Relaxed structures: Pbam Bi2Al4O9(010) on P42/mnm ZnF2(100)

1 cell of Bi2Al4O9(010) on 3 of ZnF2(100), with [001] along [01-1]; the film is strained by +3.3% and −2.5% in the plane and −0.3% along its normal. The learned potential PET-MAD placed the film on the substrate, for up to three pairs of terminations. DFT then relaxed up to 6 Å on each side of the interface, with the rest of the substrate held and the rest of the film rigid, and the same atoms of each slab alone.

The interface (20 Al, 10 Bi, 48 F, 45 O and 24 Zn atoms), relaxed in r2SCAN+rVV10:
147
Lattice="3.132 4.683 0 -6.264 4.683 0 0 0 53.76" pbc="T T F"
F -0.003 1.724 6.699
F -3.135 6.407 6.699
F -0.003 6.407 6.699
Zn -1.568 2.306 7.672
Zn -4.7 6.989 7.672
Zn -1.568 6.989 7.672
F -3.133 3.37 8.549
F -0.001 3.37 8.549
F -3.133 8.053 8.549
F -4.697 5.656 9.162
F -1.565 5.656 9.162
F 1.568 5.656 9.162
Zn 0.001 0.006 10.047
Zn -3.131 4.689 10.047
Zn 0.001 4.689 10.047
F -4.696 3.748 10.951
F -1.564 3.747 10.951
F 1.568 3.747 10.951
F 0 1.41 11.485
F -3.132 6.093 11.485
F 0 6.093 11.485
Zn -1.566 2.341 12.392
Zn 1.566 2.341 12.392
Zn -1.566 7.024 12.392
F -3.132 3.265 13.315
F 0 3.265 13.315
F -3.132 7.948 13.315
F -4.698 5.606 13.81
F -1.566 5.606 13.81
F 1.566 5.606 13.81
Zn 0 0 14.733
Zn -3.132 4.683 14.733
Zn 0 4.683 14.733
F -4.698 3.76 15.657
F -1.566 3.759 15.657
F 1.566 3.759 15.657
F 0 1.418 16.151
F -3.132 6.101 16.151
F 0 6.101 16.151
Zn -1.566 2.341 17.075
Zn 1.566 2.341 17.075
Zn -1.566 7.024 17.075
F -3.132 3.265 17.998
F 0 3.265 17.998
F -3.132 7.948 17.998
F -4.698 5.606 18.493
F -1.566 5.606 18.493
F 1.566 5.606 18.493
Zn 0 0 19.416
Zn -3.132 4.683 19.416
Zn 0 4.683 19.416
F -1.595 3.697 20.232
F 1.582 3.722 20.255
F -4.68 3.744 20.363
F -0.073 6.102 20.84
F 0.025 1.364 20.859
F -3.085 6.026 20.959
Zn -1.582 2.335 21.67
Zn 1.59 2.386 21.708
Zn -1.547 7.011 21.864
F -0.072 3.482 22.326
F -3.094 8.037 22.615
F -3.077 3.235 22.793
F 1.443 5.563 23.019
F -4.928 6.216 23.427
F -1.325 5.734 23.634
Zn -0.053 0.291 23.923
Zn 0.046 4.334 24.091
F -0.966 2.786 24.728
Zn -2.913 3.104 24.76
F -4.879 4.026 24.776
F 1.666 4.224 25.159
Bi -2.779 6.467 25.58
O -2.529 4.476 26.215
O -0.795 6.837 26.213
Al -3.61 3.565 27.271
O -5.011 4.624 27.626
O -3.389 6.945 27.666
Al -4.956 6.279 28.501
Al -3.389 8.681 28.46
O -2.953 2.939 28.745
O -0.454 1.149 28.882
O 1.175 3.429 28.901
Al -1.711 2.147 29.654
Bi -1.952 5.998 29.662
O -4.129 5.716 30.043
O -2.582 8.081 30.035
O -1.002 3.364 30.743
O 0.564 5.711 30.749
Bi 1.075 3.647 31.057
Al -4.741 4.432 31.124
O -3.469 3.396 31.734
O -1.911 5.761 31.809
Al -1.825 3.905 32.395
O -5.706 5.128 32.405
Al -0.196 6.34 32.42
O -0.11 4.492 32.969
O -1.69 2.164 33.106
Al -0.393 1.133 33.699
Bi -3.115 6.594 33.724
O -2.596 4.539 34.072
O -1.029 6.891 34.076
O 0.536 2.198 34.782
O 2.104 4.55 34.776
Bi 0.02 4.257 35.129
Al -3.526 3.474 35.153
O -4.824 4.506 35.745
O -3.241 6.832 35.883
O -2.574 2.778 36.443
Al -3.329 8.68 36.432
Al -4.958 6.246 36.457
O 1.219 3.409 37.006
O -0.331 1.053 37.145
Al -1.627 2.087 37.739
Bi -2.04 5.989 37.764
O -4.125 5.693 38.113
O -2.557 8.045 38.11
O -0.993 3.354 38.816
O 0.572 5.707 38.819
Bi 1.093 3.649 39.166
Al -4.759 4.427 39.192
O -3.463 3.396 39.787
O -1.912 5.752 39.926
Al -1.825 3.905 40.473
O -5.706 5.128 40.484
Al -0.196 6.34 40.499
O -0.11 4.492 41.048
O -1.681 2.167 41.17
Al -0.418 1.11 41.778
Bi -3.089 6.645 41.807
O -2.593 4.566 42.111
O -0.989 6.877 42.181
O 0.551 2.145 42.872
O 2.12 4.497 42.855
Al -3.413 3.452 43.228
Bi -0.15 4.25 43.233
O -3.218 6.773 43.949
O -4.697 4.368 44.041
O -2.03 2.89 44.135
Al -4.92 6.191 44.414
Al -3.339 8.595 44.382
O -0.181 0.876 45.263
O 1.472 3.141 45.346
Al -1.606 1.96 45.56
O 0.171 5.581 45.876
O -1.15 2.982 46.891
Bi 0.575 3.991 47.095

The strained slab of Pbam Bi2Al4O9(010) alone (20 Al, 10 Bi and 45 O atoms), relaxed in r2SCAN+rVV10:
75
Lattice="3.132 4.683 0 -6.264 4.683 0 0 0 34.56" pbc="T T F"
Bi -2.623 6.288 6.628
O -0.881 7.263 6.839
O -2.203 4.679 7.806
Al -3.559 3.624 8.155
O -3.486 7.111 8.401
O -4.987 4.707 8.454
Al -4.962 6.351 9.34
Al -3.38 8.758 9.307
O -3.126 2.71 9.587
O -0.471 1.214 9.683
O 1.175 3.494 9.766
Al -1.754 2.136 10.499
Bi -1.894 6.023 10.489
O -4.152 5.767 10.87
O -2.588 8.124 10.852
O -1.041 3.386 11.549
O 0.566 5.699 11.615
Bi 1.055 3.626 11.91
Al -4.748 4.472 11.949
O -3.482 3.416 12.557
O -1.917 5.781 12.649
Al -1.84 3.922 13.232
O -5.72 5.146 13.243
Al -0.211 6.358 13.258
O -0.125 4.51 13.807
O -1.705 2.182 13.943
Al -0.407 1.151 14.537
Bi -3.13 6.611 14.561
O -2.61 4.556 14.909
O -1.044 6.908 14.914
O 0.521 2.216 15.62
O 2.09 4.567 15.614
Al -3.541 3.492 15.991
Bi 0.005 4.275 15.967
O -4.839 4.524 16.583
O -3.256 6.85 16.721
O -2.589 2.796 17.281
Al -4.972 6.263 17.295
Al -3.343 8.697 17.27
O 1.205 3.426 17.844
O -0.346 1.071 17.983
Al -1.641 2.105 18.576
Bi -2.054 6.006 18.602
O -2.572 8.063 18.947
O -4.14 5.711 18.951
O -1.008 3.371 19.654
O 0.557 5.725 19.657
Bi 1.079 3.667 20.004
Al -4.774 4.445 20.03
O -3.478 3.413 20.625
O -1.927 5.769 20.764
Al -1.84 3.922 21.311
O -5.72 5.146 21.321
Al -0.211 6.358 21.337
O -0.125 4.51 21.885
O -1.695 2.185 22.007
Al -0.432 1.127 22.615
Bi -3.104 6.662 22.645
O -2.608 4.584 22.949
O -1.003 6.894 23.018
O 0.536 2.162 23.71
O 2.105 4.515 23.693
Al -3.428 3.469 24.066
Bi -0.165 4.268 24.071
O -3.233 6.79 24.786
O -4.712 4.385 24.879
O -2.045 2.908 24.973
Al -3.353 8.613 25.22
Al -4.935 6.209 25.252
O -0.196 0.893 26.1
O 1.458 3.158 26.183
Al -1.621 1.977 26.397
O 0.156 5.599 26.714
O -1.164 3 27.728
Bi 0.56 4.008 27.932
